Relaxed surfaces of BaCu2Se2 (I4/mmm)

Miller indices refer to the conventional cell with roughly a = 4.0 Å, c = 13.2 Å. A slab's termination, or an adsorbate's site, needn't be the most stable one. Unless it was free, the lattice is the bulk crystal's, which may come from another functional.

A (103) slab (5 Ba, 10 Cu and 10 Se atoms), relaxed in r2SCAN+rVV10:
25
Lattice="4.0126 0 0 -2.0063 8.8989 0 0 0 29.1" pbc="T T F"
Se 0 8.755 8.223
Cu 2.006 2.251 8.472
Se 0 3.52 8.729
Ba 2.006 6.296 8.797
Cu 0 0.888 9.337
Cu 0 8.657 10.698
Se 0 6.179 11.374
Ba 2.006 3.469 11.569
Se 0 0.779 11.834
Cu 2.006 7.267 12.366
Cu 0 5.883 13.851
Se 0 3.434 14.264
Ba 2.006 0.757 14.55
Se 2.006 6.979 14.836
Cu 2.006 4.53 15.249
Cu 0 3.146 16.734
Se 0 0.735 17.266
Ba 0 6.944 17.531
Se 2.006 4.234 17.726
Cu 2.006 1.756 18.402
Cu 0 0.626 19.763
Ba 0 4.117 20.303
Se 2.006 6.893 20.371
Cu 0 8.162 20.628
Se 2.006 1.658 20.877

A (102) slab (7 Ba, 14 Cu and 14 Se atoms), relaxed in r2SCAN+rVV10:
35
Lattice="4.0126 0 0 0 15.3707 0 0 0 27.609" pbc="T T F"
Se 0 6.975 7.89
Ba 2.006 4.555 8.751
Cu 2.006 7.71 8.942
Cu 2.006 0.669 9.27
Se 0 1.93 9.27
Se 2.006 13.649 9.502
Cu 0 7.238 10.393
Cu 0 14.88 10.375
Ba 0 11.377 10.483
Se 2.006 8.741 11.112
Se 0 5.01 11.4
Cu 2.006 6.406 11.952
Cu 2.006 13.998 11.959
Ba 2.006 2.475 12.116
Se 0 15.277 12.825
Se 2.006 11.703 13.108
Cu 0 13.003 13.716
Ba 0 9.086 13.805
Cu 0 5.168 13.893
Se 2.006 6.469 14.501
Se 0 2.895 14.784
Ba 2.006 0.326 15.493
Cu 2.006 4.173 15.65
Cu 2.006 11.765 15.657
Se 0 13.161 16.209
Se 2.006 9.43 16.497
Ba 0 6.795 17.126
Cu 0 3.291 17.234
Cu 0 10.933 17.216
Se 2.006 4.522 18.107
Se 0 0.871 18.339
Cu 2.006 2.132 18.339
Cu 2.006 10.461 18.667
Ba 2.006 13.616 18.858
Se 0 11.196 19.719

A (112) slab (6 Ba, 12 Cu and 12 Se atoms), relaxed in r2SCAN+rVV10:
30
Lattice="5.6746 0 0 0 7.1424 0 0 0 30.2496" pbc="T T F"
Se 0 4.156 7.776
Ba 2.837 5.742 8.404
Cu 1.222 2.527 9.014
Cu 4.453 2.527 9.014
Se 0 0.412 9.181
Se 2.837 3.163 10.574
Cu 1.295 1.209 11.221
Cu 4.38 1.209 11.221
Ba 0 4.958 11.197
Se 2.837 6.526 11.858
Se 0 2.128 13.129
Cu 1.452 0.199 13.774
Cu 4.222 0.199 13.774
Ba 2.837 3.789 13.845
Se 0 5.45 14.541
Se 2.837 0.945 15.708
Ba 0 2.606 16.404
Cu 1.385 6.196 16.476
Cu 4.29 6.196 16.476
Se 2.837 4.267 17.12
Se 0 7.011 18.392
Cu 1.542 5.186 19.028
Cu 4.132 5.186 19.028
Ba 2.837 1.437 19.052
Se 0 3.232 19.676
Se 2.837 5.983 21.068
Cu 1.615 3.868 21.236
Cu 4.059 3.868 21.236
Ba 0 0.653 21.846
Se 2.837 2.239 22.473

A (116) slab (6 Ba, 12 Cu and 12 Se atoms), relaxed in r2SCAN+rVV10:
30
Lattice="5.6746 0 0 0 10.7432 0 0 0 25.0649" pbc="T T F"
Se 0 5.255 7.768
Ba 0 2.127 8.336
Se 0 9.312 8.341
Cu 1.209 7.224 8.612
Cu 4.465 7.224 8.612
Se 2.837 2.818 9.504
Cu 1.367 4.895 9.785
Cu 4.308 4.895 9.785
Ba 2.837 10.206 9.992
Se 2.837 6.887 10.281
Se 0 0.636 11.389
Cu 1.497 2.62 11.591
Cu 4.178 2.62 11.591
Ba 0 8.109 11.758
Se 0 4.598 11.903
Se 2.837 9.15 13.162
Ba 2.837 5.639 13.307
Cu 1.341 0.385 13.473
Cu 4.334 0.385 13.473
Se 2.837 2.369 13.676
Se 0 6.862 14.784
Ba 0 3.542 15.073
Cu 1.471 8.854 15.28
Cu 4.204 8.854 15.28
Se 0 0.188 15.561
Cu 1.628 6.525 16.453
Cu 4.047 6.525 16.453
Ba 2.837 0.878 16.729
Se 2.837 4.437 16.724
Se 2.837 8.494 17.297

A (103) slab (7 Ba, 14 Cu and 14 Se atoms), relaxed in r2SCAN+rVV10 with the first 11 atoms held:
35
Lattice="4.0126 0 0 -2.0063 8.8989 0 0 0 35.0111" pbc="T T F"
Ba 2.006 0.757 14.55
Se 2.006 6.973 14.81
Cu 2.006 4.528 15.289
Cu 0 3.171 16.767
Se 0 0.726 17.245
Ba 0 6.942 17.506
Se 2.006 4.259 17.766
Cu 2.006 1.814 18.244
Cu 0 0.457 19.722
Se 2.006 6.911 20.201
Ba 0 4.228 20.461
Se 0 8.759 8.224
Cu 2.006 2.255 8.474
Se 0 3.521 8.734
Ba 2.006 6.301 8.792
Cu 0 0.892 9.339
Cu 0 8.655 10.699
Se 0 6.177 11.365
Ba 2.006 3.472 11.574
Se 0 0.783 11.834
Cu 2.006 7.267 12.353
Cu 0 5.876 13.843
Se 0 3.433 14.287
Se 2.006 1.553 20.724
Cu 0 8.008 21.168
Cu 2.006 6.617 22.658
Se 2.006 4.202 23.177
Ba 0 1.513 23.437
Se 0 7.707 23.646
Cu 0 5.229 24.312
Cu 2.006 4.093 25.672
Ba 2.006 7.583 26.219
Se 2.006 1.464 26.277
Cu 0 2.73 26.537
Se 0 5.125 26.787
